Relaxed structures: P63/mmc WSe2(0001) on F-43m BAs(111)B

4 cells of WSe2(0001) on 4 of BAs(111)B, with [1-210] along [10-1]; the film is strained by +2.5% and +2.5% in the plane and −0.8% along its normal. The learned potential PET-MAD placed the film on the substrate, for up to three pairs of terminations. DFT then relaxed up to 6 Å on each side of the interface, with the rest of the substrate held and the rest of the film rigid, and the same atoms of each slab alone.

The interface (32 As, 32 B, 32 Se and 16 W atoms), relaxed in r2SCAN+rVV10:
112
Lattice="6.7606 0 0 -3.3803 5.8548 0 0 0 60.48" pbc="T T F"
As -1.663 2.957 6.514
B -0.207 2.083 8.014
B 3.592 2.073 8.002
B -1.673 4.651 8.066
B 1.708 4.896 8.297
As 0.042 0.033 8.526
As 3.377 0.029 8.526
As 1.701 2.927 8.527
As 5.051 2.939 9.16
B 0.003 0.014 10.731
B 3.379 0.015 10.73
B 1.688 2.916 10.748
B 5.073 2.915 11.079
As 1.693 0.97 11.449
As 5.07 0.942 11.51
As 0.022 3.932 11.506
As 3.355 3.919 11.502
B 1.69 0.976 13.564
B 5.07 0.976 13.564
B 0 3.903 13.564
B 3.38 3.903 13.564
As 0 1.952 14.254
As 3.38 1.952 14.254
As -1.69 4.879 14.254
As 1.69 4.879 14.254
B 0 1.952 16.324
B 3.38 1.952 16.324
B -1.69 4.879 16.324
B 1.69 4.879 16.324
As 0 0 17.014
As 3.38 0 17.014
As -1.69 2.927 17.014
As 1.69 2.927 17.014
B 0 0 19.084
B 3.38 0 19.084
B -1.69 2.927 19.084
B 1.69 2.927 19.084
As 1.69 0.976 19.774
As 5.07 0.976 19.774
As 0 3.903 19.774
As 3.38 3.903 19.774
B 1.69 0.976 21.844
B 5.07 0.976 21.844
B 0 3.903 21.844
B 3.38 3.903 21.844
As 0 1.952 22.534
As 3.38 1.952 22.534
As -1.69 4.879 22.534
As 1.69 4.879 22.534
B 3.381 1.95 24.485
B 0 1.942 24.649
B 1.698 4.883 24.649
B -1.698 4.883 24.65
As 3.38 0.05 25.285
As 1.735 2.901 25.284
As 5.026 2.901 25.286
As 6.76 0 25.359
B 3.379 0.912 27.165
B 2.481 2.47 27.163
B 4.279 2.47 27.166
B 6.754 0.001 27.42
As 1.646 0.953 28.384
As 5.108 0.952 28.383
As 3.376 3.95 28.384
Se 0.006 1.958 31.248
Se -1.675 4.867 31.247
Se 1.685 4.866 31.248
Se 3.387 1.945 31.259
W 1.7 2.918 32.885
W 5.073 2.919 32.885
W -3.374 5.848 32.863
W 0.006 5.853 32.885
Se 0.006 1.939 34.514
Se 3.387 1.945 34.529
Se -1.69 4.876 34.514
Se 1.702 4.876 34.514
Se 1.7 0.968 37.794
Se 5.08 0.968 37.794
Se 0.01 3.896 37.794
Se 3.39 3.896 37.794
W -1.68 2.92 39.434
W 1.7 2.92 39.434
W -3.37 5.848 39.434
W 0.01 5.848 39.434
Se 1.7 0.968 41.074
Se 5.081 0.968 41.074
Se 0.01 3.895 41.074
Se 3.391 3.895 41.074
Se -1.679 2.92 44.282
Se 1.701 2.92 44.282
Se -3.369 5.847 44.282
Se 0.011 5.847 44.282
W 1.701 0.968 45.922
W 5.082 0.968 45.922
W 0.011 3.895 45.922
W 3.392 3.895 45.922
Se -1.679 2.919 47.563
Se 1.701 2.919 47.563
Se -3.369 5.846 47.563
Se 0.011 5.846 47.563
Se 1.706 0.974 50.901
Se 5.087 0.974 50.901
Se 0.016 3.901 50.901
Se 3.397 3.901 50.901
W -1.674 2.926 52.533
W 1.706 2.926 52.533
W -3.364 5.853 52.533
W 0.016 5.853 52.533
Se 1.708 0.976 54.17
Se 5.088 0.976 54.17
Se 0.018 3.903 54.17
Se 3.398 3.903 54.17

The strained slab of P63/mmc WSe2(0001) alone (32 Se and 16 W atoms), relaxed in r2SCAN+rVV10:
48
Lattice="6.7606 0 0 -3.3803 5.8548 0 0 0 35.84" pbc="T T F"
Se 0.014 1.949 6.468
Se 3.394 1.948 6.468
Se -1.676 4.876 6.468
Se 1.704 4.876 6.468
W -1.676 2.924 8.105
W 1.705 2.924 8.105
W -3.366 5.851 8.104
W 0.015 5.851 8.105
Se 0.014 1.948 9.74
Se 3.395 1.948 9.74
Se -1.676 4.876 9.74
Se 1.705 4.876 9.74
Se 1.708 0.967 12.962
Se 5.088 0.967 12.962
Se 0.018 3.895 12.962
Se 3.398 3.895 12.962
W -1.673 2.919 14.602
W 1.708 2.919 14.602
W -3.363 5.846 14.602
W 0.018 5.846 14.602
Se 1.708 0.967 16.243
Se 5.088 0.967 16.243
Se 0.018 3.894 16.243
Se 3.398 3.894 16.243
Se -1.671 2.918 19.45
Se 1.709 2.918 19.45
Se -3.361 5.846 19.45
Se 0.019 5.846 19.45
W 1.709 0.967 21.09
W 5.089 0.967 21.09
W 0.019 3.894 21.09
W 3.399 3.894 21.09
Se -1.671 2.918 22.731
Se 1.709 2.918 22.731
Se -3.361 5.845 22.731
Se 0.019 5.845 22.731
Se 1.714 0.973 26.069
Se 5.094 0.973 26.069
Se 0.024 3.9 26.069
Se 3.404 3.9 26.069
W -1.666 2.924 27.702
W 1.714 2.924 27.702
W -3.357 5.852 27.702
W 0.024 5.852 27.702
Se 1.715 0.975 29.339
Se 5.096 0.975 29.339
Se 0.025 3.902 29.339
Se 3.406 3.902 29.339

The interface (32 As, 32 B, 32 Se and 16 W atoms), relaxed in r2SCAN+rVV10:
112
Lattice="6.7606 0 0 -3.3803 5.8548 0 0 0 60.48" pbc="T T F"
B 1.694 1.057 7.574
B 0.07 3.866 7.573
B 3.316 3.871 7.576
As -0.113 1.885 7.717
As 3.495 1.893 7.714
As 1.692 5.016 7.715
As -1.687 4.883 7.776
B -0.004 1.949 9.864
B 3.39 1.949 9.865
B -1.687 4.881 9.921
B 1.693 4.89 9.863
As -0.001 0.005 10.57
As 3.387 0.005 10.57
As -1.688 2.926 10.57
As 1.693 2.931 10.556
B 0 0 12.628
B 3.38 0 12.628
B -1.69 2.927 12.628
B 1.69 2.927 12.628
As 1.69 0.976 13.318
As 5.07 0.976 13.318
As 0 3.903 13.318
As 3.38 3.903 13.318
B 1.69 0.976 15.388
B 5.07 0.976 15.388
B 0 3.903 15.388
B 3.38 3.903 15.388
As 0 1.952 16.078
As 3.38 1.952 16.078
As -1.69 4.879 16.078
As 1.69 4.879 16.078
B 0 1.952 18.148
B 3.38 1.952 18.148
B -1.69 4.879 18.148
B 1.69 4.879 18.148
As 0 0 18.838
As 3.38 0 18.838
As -1.69 2.927 18.838
As 1.69 2.927 18.838
B 0 0 20.908
B 3.38 0 20.908
B -1.69 2.927 20.908
B 1.69 2.927 20.908
As 1.69 0.976 21.598
As 5.07 0.976 21.598
As 0 3.903 21.598
As 3.38 3.903 21.598
B 1.691 0.974 23.662
B 5.071 0.975 23.681
B 0 3.902 23.662
B 3.382 3.902 23.662
As -1.69 4.878 24.339
As 0.004 1.953 24.354
As 3.376 1.953 24.353
As 1.69 4.874 24.353
B -0.019 1.937 26.436
B 3.403 1.937 26.435
B -1.688 4.876 26.409
B 1.692 4.901 26.435
As -1.689 2.938 27.103
As 1.691 2.926 27.084
As -3.368 5.846 27.104
As -0.01 5.847 27.103
B 1.688 2.926 29.182
Se 5.067 0.975 29.666
Se 1.687 0.893 29.863
Se -0.075 3.944 29.859
Se 3.449 3.943 29.863
W 3.575 0.115 31.523
W 6.556 0.115 31.522
W 5.066 2.698 31.523
W 1.683 2.929 31.541
Se 1.688 0.95 33.107
Se -0.028 3.917 33.108
Se 3.399 3.914 33.107
Se 5.067 0.975 33.355
Se 1.686 2.925 36.43
Se 5.066 2.925 36.43
Se -0.004 5.853 36.43
Se 3.376 5.853 36.43
W 1.686 0.974 38.07
W 5.066 0.974 38.07
W -0.004 3.901 38.07
W 3.376 3.901 38.07
Se 1.686 2.925 39.711
Se 5.066 2.925 39.711
Se -0.004 5.852 39.711
Se 3.376 5.852 39.711
Se 1.686 0.972 42.918
Se 5.066 0.972 42.918
Se -0.004 3.9 42.918
Se 3.376 3.9 42.918
W 1.686 2.924 44.559
W 5.066 2.924 44.559
W -0.004 5.851 44.559
W 3.376 5.851 44.559
Se 1.686 0.972 46.199
Se 5.066 0.972 46.199
Se -0.005 3.9 46.199
Se 3.376 3.9 46.199
Se -1.686 2.922 49.537
Se 1.694 2.922 49.537
Se -3.377 5.85 49.537
Se 0.004 5.85 49.537
W 1.694 0.971 51.17
W 5.074 0.971 51.17
W 0.004 3.898 51.17
W 3.384 3.898 51.17
Se -1.684 2.922 52.807
Se 1.696 2.922 52.807
Se -3.374 5.85 52.807
Se 0.006 5.85 52.807
